Relaxed surfaces of Rb2LiGaAs2 (Ibam)

Miller indices refer to the conventional cell with roughly a = 6.2 Å, b = 15.3 Å, c = 6.3 Å. A slab's termination, or an adsorbate's site, needn't be the most stable one. Unless it was free, the lattice is the bulk crystal's, which may come from another functional.

A (010) slab (8 As, 4 Ga, 4 Li and 8 Rb atoms), relaxed in r2SCAN+rVV10:
24
Lattice="6.2599 0 0 0 6.2836 0 0 0 28.7904" pbc="T T F"
Rb 4.77 0 7.666
Rb 1.49 3.142 7.666
As 1.705 0 9.06
As 4.554 3.142 9.06
Li 0 1.571 10.437
Ga 3.13 1.571 10.436
Li 0 4.713 10.437
Ga 3.13 4.713 10.436
As 4.544 0 11.82
As 1.716 3.142 11.82
Rb 1.451 0 13.181
Rb 4.808 3.142 13.181
Rb 4.581 0 15.609
Rb 1.678 3.142 15.609
As 1.414 0 16.97
As 4.846 3.142 16.97
Ga 0 1.571 18.354
Li 3.13 1.571 18.354
Ga 0 4.713 18.354
Li 3.13 4.713 18.354
As 4.835 0 19.731
As 1.424 3.142 19.731
Rb 1.64 0 21.125
Rb 4.62 3.142 21.125

A (010) slab (12 As, 6 Ga, 6 Li and 12 Rb atoms), relaxed in r2SCAN+rVV10 with the first 12 atoms held:
36
Lattice="6.2599 0 0 0 6.2836 0 0 0 36.3857" pbc="T T F"
Rb 4.574 0 15.545
Rb 1.686 3.142 15.545
As 1.42 0 16.843
As 4.84 3.142 16.843
Ga 0 1.571 18.193
Li 3.13 1.571 18.193
Ga 0 4.713 18.193
Li 3.13 4.713 18.193
As 4.84 0 19.543
As 1.42 3.142 19.543
Rb 1.686 0 20.84
Rb 4.574 3.142 20.84
Rb 4.77 0 7.582
Rb 1.49 3.142 7.582
As 1.706 0 8.975
As 4.554 3.142 8.975
Li 0 1.571 10.351
Ga 3.13 1.571 10.351
Li 0 4.713 10.351
Ga 3.13 4.713 10.351
As 4.544 0 11.736
As 1.716 3.142 11.736
Rb 1.45 0 13.089
Rb 4.809 3.142 13.089
Rb 4.809 0 23.297
Rb 1.45 3.142 23.297
As 1.716 0 24.649
As 4.544 3.142 24.649
Li 0 1.571 26.035
Ga 3.13 1.571 26.035
Li 0 4.713 26.035
Ga 3.13 4.713 26.035
As 4.554 0 27.41
As 1.706 3.142 27.41
Rb 1.49 0 28.804
Rb 4.77 3.142 28.804
